Relaxed structures: Ag9In4 with Pt on 7 of 36 Ag sites and Zn on 3 of 16 In sites

The cell and atoms relaxed within their starting symmetry. The learned potential PET-MAD chose the sites of any additives.

The crystal (Ag29In13Pt7Zn3), relaxed in r2SCAN:
{"group": "Cm", "cell": {"a": 13.769, "b": 13.851, "c": 9.91, "beta": 90.18}, "sites": [["Ag", "2a", 0.0012, 0, 0.3621], ["Ag", "2a", 0.1063, 0, 0.104], ["Ag", "2a", 0.1507, 0.5, 0.3388], ["Ag", "2a", 0.32, 0.5, 0.8296], ["Ag", "2a", 0.3441, 0, 0.334], ["Ag", "2a", 0.3941, 0.5, 0.1105], ["Ag", "2a", 0.4992, 0.5, 0.637], ["Ag", "4b", 0, 0.1056, 0.8902], ["Ag", "4b", 0.1608, 0.3205, 0.1971], ["Ag", "4b", 0.1699, 0.3287, 0.5016], ["Ag", "4b", 0.1741, 0.1764, 0.002], ["Ag", "4b", 0.1788, 0.3406, 0.8049], ["Ag", "4b", 0.317, 0.1752, 0.8089], ["Ag", "4b", 0.3223, 0.3275, 0.0043], ["Ag", "4b", 0.3301, 0.171, 0.4967], ["Ag", "4b", 0.3389, 0.1787, 0.1931], ["Ag", "4b", 0.4992, 0.1598, 0.6708], ["Ag", "4b", 0.4998, 0.3198, 0.1675], ["In", "2a", 0.1773, 0.5, 0.0325], ["In", "2a", 0.324, 0, 0.0185], ["In", "2a", 0.3642, 0, 0.6743], ["In", "4b", 0.1305, 0.1591, 0.6685], ["In", "4b", 0.1622, 0.1319, 0.3307], ["In", "4b", 0.338, 0.3686, 0.3331], ["In", "4b", 0.3696, 0.3391, 0.6609], ["In", "4b", 0.4991, 0.1699, 0.98], ["Pt", "2a", 0.0231, 0.5, 0.8459], ["Pt", "2a", 0.1866, 0, 0.8273], ["Pt", "2a", 0.1998, 0, 0.529], ["Pt", "2a", 0.2969, 0.5, 0.5338], ["Pt", "2a", 0.4964, 0, 0.1524], ["Pt", "4b", 0.0013, 0.2072, 0.4597], ["Zn", "2a", 0.1342, 0.5, 0.6455], ["Zn", "4b", 0.4994, 0.1303, 0.3425]]}
